Mo2SiO2 (I-4m2)

This crystal was derived from Mo2CO2 (I-4m2; itself a randomly generated crystal) by replacing C by Si.

How was it computed?
LDA: plane-wave DFT, gave the structure
PET-OMat-S: machine-learned potential, relaxed for itself
r2SCAN: meta-GGA DFT, relaxed for itself

Computing times, on virtual CPUs of a shared Intel Xeon (Granite Rapids) server
Method | k-points | One run
LDA | 12×12×12 | 57 s on 1 CPU
r2SCAN | 12×12×12 | 3.1 min on 1 CPU
PET-OMat-S | n/a | under 1 s on 1 CPU
One run is the wall time to compute the 5-atom cell from scratch, at fixed geometry with those k-points, plus any analysis of its bands, orbitals and charges, which differs between methods.

The cell's proportions changed by 29% as it relaxed. A machine-learned potential finds that this structure, once disturbed, distorts and gains at least 220 meV per atom. The density of states is a broadened average over interpolated bands, and can be 20% or more from the value at the Fermi level itself.

Where are the atoms?
The crystal is tetragonal (I-4m2). Its primitive cell in JSON:
{"lattice_angstrom": [[0.0, -3.3758, 0.0], [-3.3758, 0.0, 0.0], [1.6879, -1.6879, -6.3328]], "species": ["Si", "O", "O", "Mo", "Mo"], "fractional": [[0.5, 0.5, 0.0], [0.201, 0.799, 0.598], [0.799, 0.201, 0.402], [0.3618, 0.1382, 0.2764], [0.1382, 0.3618, 0.7236]]}

What does the calculation predict?
Formation energy (eV/atom): LDA gives −0.760, r2SCAN gives −0.659
Volume per atom (Å³): LDA gives 14.43, PET-OMat-S gives 18.18, r2SCAN gives 15.23
Bulk modulus (GPa): PET-OMat-S gives 19
Density of states at E_F (states/eV per atom): LDA gives 0.94, r2SCAN gives 0.84

It has no band gap in LDA, and the states at the Fermi level are mainly Mo d.

What is known of its stability?
At 0 K, PET-OMat-S finds it unstable, with imaginary vibration in a supercell of 20 atoms (down to 182i cm⁻¹).